Relaxed point defects in InLiMg2O4 (Cmmm)

Each is one defect in a periodic cell, named by the atoms that it adds and removes. Nearby atoms may have rearranged, and its site needn't be the most stable one. Unless it was free, the lattice is the bulk crystal's, which may come from another functional.

One interstitial H atom (HIn12Li12Mg24O48, charge +1), loosely relaxed in r2SCAN+rVV10:
97
Lattice="8.6239 -6.0379 0 -8.6239 -6.0379 0 0 -6.0379 -9.2069" pbc="T T T"
O -6.485 -12.075 -9.191
O -2.142 -12.11 -9.205
In 0.005 -12.128 -9.201
O 2.152 -12.111 -9.205
O 6.494 -12.077 -9.192
O 0.003 -16.47 -7.673
H 0.006 -15.457 -7.672
O 0.004 -13.723 -7.674
O -4.312 -13.6 -7.674
Mg -2.165 -13.62 -7.674
Mg 2.175 -13.622 -7.673
O 4.325 -13.6 -7.673
Mg -6.364 -10.604 -7.673
O -4.281 -10.591 -7.673
Mg -2.139 -10.59 -7.673
O 0.006 -10.614 -7.674
Mg 2.151 -10.591 -7.674
O 4.294 -10.59 -7.673
Mg 6.377 -10.605 -7.674
Mg -2.146 -7.568 -7.673
Mg 2.157 -7.567 -7.674
O 0.005 -7.49 -7.673
O -2.13 -6.04 -6.155
O 2.14 -6.039 -6.156
Li -4.284 -12.1 -6.134
O -2.142 -12.11 -6.142
In 0.005 -12.128 -6.147
O 2.152 -12.111 -6.142
Li 4.295 -12.101 -6.132
O -6.453 -9.088 -6.132
In -4.29 -9.072 -6.133
O -2.133 -9.071 -6.141
Li 0.006 -9.094 -6.107
O 2.146 -9.071 -6.142
In 4.304 -9.072 -6.135
O 6.468 -9.088 -6.132
In 0.005 -6.058 -6.1
Li -0.014 -15.077 -5.792
O 0.004 -13.61 -4.586
O -4.296 -10.594 -4.607
Mg -2.146 -10.587 -4.606
O 0.006 -10.59 -4.615
Mg 2.158 -10.587 -4.607
O 4.308 -10.593 -4.608
Mg -6.44 -7.561 -4.596
O -4.297 -7.558 -4.604
Mg -2.151 -7.572 -4.597
O 0.006 -7.574 -4.595
Mg 2.162 -7.572 -4.597
O 4.309 -7.559 -4.605
Mg 6.447 -7.558 -4.593
Mg -2.177 -4.554 -4.595
Mg 2.187 -4.55 -4.597
O 0.005 -4.537 -4.603
O -2.149 -12.095 -3.065
In 0.005 -12.088 -3.077
O 2.16 -12.094 -3.064
O -6.462 -9.077 -3.07
In -4.306 -9.08 -3.07
O -2.151 -9.077 -3.069
Li 0.006 -9.074 -3.129
O 2.162 -9.077 -3.069
In 4.317 -9.08 -3.069
O 6.472 -9.078 -3.07
Li -4.308 -6.057 -3.066
O -2.15 -6.056 -3.075
In 0.006 -6.051 -3.063
O 2.161 -6.056 -3.075
Li 4.315 -6.056 -3.068
Li 0.006 -3.036 -3.008
O 0.005 -7.572 -1.553
Mg -2.176 -10.59 -1.544
O 0.005 -10.576 -1.537
Mg 2.186 -10.587 -1.543
Mg -6.462 -7.571 -1.543
O -4.315 -7.557 -1.537
Mg -2.175 -7.558 -1.546
Mg 2.185 -7.56 -1.546
O 4.326 -7.557 -1.536
Mg 6.473 -7.572 -1.543
O -4.296 -4.556 -1.531
O 0.006 -4.551 -1.526
O 4.308 -4.556 -1.531
Mg -2.146 -4.548 -1.533
Mg 2.158 -4.549 -1.534
O 0.006 -1.536 -1.545
Li -0.002 -9.036 -0.343
In 0.005 -12.096 -0.04
O -2.157 -9.088 -0.008
O 2.17 -9.088 -0.006
Li -4.281 -6.06 -0.008
Li 4.294 -6.062 -0.009
Li 0.006 -3.058 -0.034
In -4.292 -3.033 -0.007
O -2.134 -3.033 0.001
O 2.146 -3.033 0.001
In 4.304 -3.034 -0.006

One interstitial H atom (HIn12Li12Mg24O48, charge -1), loosely relaxed in r2SCAN+rVV10:
97
Lattice="8.6239 -6.0379 0 -8.6239 -6.0379 0 0 -6.0379 -9.2069" pbc="T T T"
Li 0.005 -9.099 -9.194
In 0.006 -6.084 -9.058
O 0.004 -15.992 -7.674
H 0.001 -14.981 -7.674
O -4.302 -13.614 -7.673
Mg -2.171 -13.591 -7.673
Mg 2.181 -13.591 -7.673
O 4.311 -13.616 -7.673
O 0.005 -13.508 -7.673
Mg -6.479 -10.588 -7.673
O -4.309 -10.591 -7.672
Mg -2.143 -10.591 -7.673
O 0.005 -10.641 -7.674
Mg 2.153 -10.59 -7.674
O 4.318 -10.593 -7.673
Mg 6.489 -10.587 -7.673
O 0.006 -7.916 -7.672
Mg -2.111 -7.599 -7.673
Mg 2.123 -7.601 -7.673
In 0.006 -6.083 -6.287
Li 0.005 -9.099 -6.15
Li -4.324 -12.104 -6.137
O -2.16 -12.101 -6.131
In 0.005 -12.088 -6.115
O 2.169 -12.101 -6.132
Li 4.334 -12.103 -6.139
O -6.453 -9.06 -6.108
In -4.312 -9.085 -6.13
O -2.167 -9.107 -6.123
O 2.177 -9.108 -6.122
In 4.32 -9.085 -6.135
O 6.46 -9.06 -6.11
O -2.221 -6.071 -6.101
O 2.232 -6.072 -6.101
Li 0.017 -15.15 -5.806
O 0.005 -13.614 -4.584
O -4.304 -10.601 -4.592
Mg -2.16 -10.592 -4.596
O 0.004 -10.585 -4.587
Mg 2.17 -10.593 -4.596
O 4.314 -10.6 -4.593
Mg -6.443 -7.565 -4.589
O -4.308 -7.569 -4.594
Mg -2.142 -7.566 -4.623
O 0.005 -7.557 -4.635
Mg 2.152 -7.567 -4.623
O 4.319 -7.569 -4.594
Mg 6.455 -7.566 -4.591
Mg -2.156 -4.578 -4.613
O 0.006 -4.568 -4.611
Mg 2.168 -4.581 -4.611
O -2.154 -12.103 -3.08
O 2.164 -12.103 -3.08
O -6.469 -9.084 -3.065
In -4.306 -9.084 -3.072
O -2.143 -9.083 -3.075
Li 0.005 -9.082 -3.134
O 2.155 -9.083 -3.074
In 4.319 -9.085 -3.071
O 6.481 -9.083 -3.065
Li -4.306 -6.066 -3.072
O -2.154 -6.066 -3.06
In 0.004 -6.067 -3.107
O 2.164 -6.067 -3.06
Li 4.318 -6.067 -3.07
In 0.006 -12.107 -3.032
Li 0.005 -3.043 -3.005
O 0.005 -7.578 -1.556
O 0.005 -4.547 -1.553
Mg -2.157 -10.617 -1.527
O 0.005 -10.607 -1.529
Mg 2.168 -10.618 -1.528
Mg -6.472 -7.566 -1.517
O -4.305 -7.569 -1.547
Mg -2.17 -7.565 -1.549
Mg 2.181 -7.565 -1.55
O 4.316 -7.569 -1.547
Mg 6.482 -7.566 -1.518
O -4.303 -4.562 -1.546
Mg -2.159 -4.556 -1.544
Mg 2.169 -4.556 -1.543
O 4.313 -4.562 -1.546
O 0.005 -1.519 -1.503
Li 0.01 -9.114 -0.335
O -2.163 -9.06 -0.031
O 2.173 -9.061 -0.031
O -6.391 -6.072 -0.039
Li -4.325 -6.065 -0.001
O -2.159 -6.063 -0.008
In 0.005 -6.05 -0.027
O 2.17 -6.063 -0.008
Li 4.335 -6.065 0
O 6.403 -6.071 -0.039
O -2.168 -3.07 -0.017
O 2.177 -3.07 -0.019
In -4.312 -3.048 -0.007
In 4.32 -3.046 -0.005
